Relaxed point defects in BAsSi4O12 (P1)

Each is one defect in a periodic cell, named by the atoms that it adds and removes. Nearby atoms may have rearranged, and its site needn't be the most stable one. Unless it was free, the lattice is the bulk crystal's, which may come from another functional.

One O vacancy (As7B7O83Si28), relaxed in r2SCAN:
125
Lattice="-4.889 0.029 10.6308 -2.4906 -12.247 0.0431 7.2077 -20.5553 0.0496" pbc="T T T"
B 4.61 -28.738 0.094
O 1.323 -7.116 0.417
O 3.597 -27.576 0.462
O 6.1 -23.563 0.477
O 3.675 -19.473 0.507
O 1.267 -15.398 0.505
O 3.68 -11.255 0.463
O 0.827 -12.749 1.064
O 5.521 -20.907 1.241
O 3.108 -16.807 1.229
O 0.684 -4.487 1.205
O 2.982 -24.968 1.298
O 0.626 -20.831 1.255
O -1.84 -8.465 1.28
As -1.24 -10.091 1.489
As 1.242 -6.002 1.635
As 3.585 -26.477 1.692
As 1.141 -22.356 1.702
As 6.037 -22.428 1.679
As 3.652 -18.318 1.692
As 1.291 -14.256 1.69
O 2.655 -22.112 2.44
O 0.251 -17.974 2.433
O -2.14 -13.869 2.399
O 2.767 -13.932 2.431
O 0.237 -9.676 2.416
O -2.121 -5.641 2.389
O 5.126 -18.03 2.452
O 0.287 -6.605 2.918
O 2.67 -27.099 3.014
O 5.078 -23.019 2.969
O 0.167 -22.934 2.976
O 2.662 -18.905 2.964
O 0.28 -14.717 2.972
O -2.143 -10.588 2.973
Si 1.15 -10.36 3.539
Si 3.598 -22.738 3.618
Si 1.187 -18.627 3.607
Si -1.218 -14.478 3.603
Si -3.592 -10.36 3.608
Si -1.193 -6.32 3.556
Si 1.206 -26.828 3.671
O -1.731 -15.889 4.144
O 0.629 -11.787 4.082
O 3.059 -24.13 4.192
O 0.637 -20.02 4.165
O 3.096 -15.96 4.161
O -4.199 -11.743 4.169
O -1.763 -7.681 4.152
O 3.654 -21.693 4.831
O 1.24 -17.583 4.822
O -1.174 -13.446 4.822
O -3.609 -9.328 4.847
O -1.106 -5.268 4.766
O 1.235 -25.783 4.881
O -1.214 -21.65 4.873
Si -0.267 -20.481 5.444
Si 4.593 -20.522 5.436
Si -2.65 -16.359 5.409
Si 2.176 -16.417 5.431
Si -0.221 -12.26 5.385
Si -2.656 -8.16 5.422
Si 2.164 -24.598 5.471
O -3.55 -15.134 5.917
O 1.248 -23.399 5.999
O -1.147 -19.253 5.972
O 3.675 -19.34 6.007
O 1.273 -15.204 5.953
O -1.131 -11.08 5.966
O -3.561 -6.957 5.971
O -1.744 -16.857 6.632
O -4.193 -12.753 6.637
O 0.734 -12.782 6.566
O -1.716 -8.668 6.621
O 0.599 -29.173 6.685
O 3.093 -25.099 6.676
O 0.663 -20.987 6.651
Si -3.661 -14.165 7.216
Si 1.209 -14.183 7.227
Si -1.2 -10.07 7.239
Si 1.12 -30.565 7.318
Si 1.149 -22.395 7.277
Si -1.225 -18.259 7.26
Si -3.625 -5.958 7.255
O 0.211 -18.018 7.933
O -2.263 -13.912 7.95
O -4.635 -9.755 7.904
O -2.179 -5.736 7.913
O 0.151 -26.227 7.956
O 2.588 -22.167 7.962
O -2.263 -22.092 7.97
O -4.705 -14.82 8.249
O 0.124 -23.004 8.343
O -2.259 -18.876 8.315
O 0.155 -14.762 8.285
O -2.242 -10.68 8.302
O -4.663 -6.549 8.319
O 2.613 -18.906 8.383
Si -3.63 -10.331 9.033
Si -3.609 -2.303 8.967
Si 1.129 -26.843 9.111
Si -1.273 -22.71 9.107
Si -3.661 -18.606 9.072
Si 1.184 -18.614 9.099
Si -1.234 -14.515 9.065
O 0.591 -20.018 9.625
O -1.808 -15.916 9.612
O -4.311 -11.708 9.579
O -1.764 -7.749 9.577
O -4.208 -3.653 9.57
O 0.544 -28.229 9.664
O -1.874 -24.094 9.664
O -5.759 -13.491 10.222
O 1.32 -25.776 10.313
O -1.047 -21.652 10.303
O -3.438 -17.562 10.282
O 1.376 -17.576 10.314
O -1.064 -13.448 10.267
O -3.437 -9.325 10.264
B -4.743 -12.626 10.442
B -0.246 -20.534 10.63
B -2.62 -16.466 10.617
B -2.611 -8.219 10.598
B -5.059 -4.133 10.593
B -2.731 -24.593 10.664
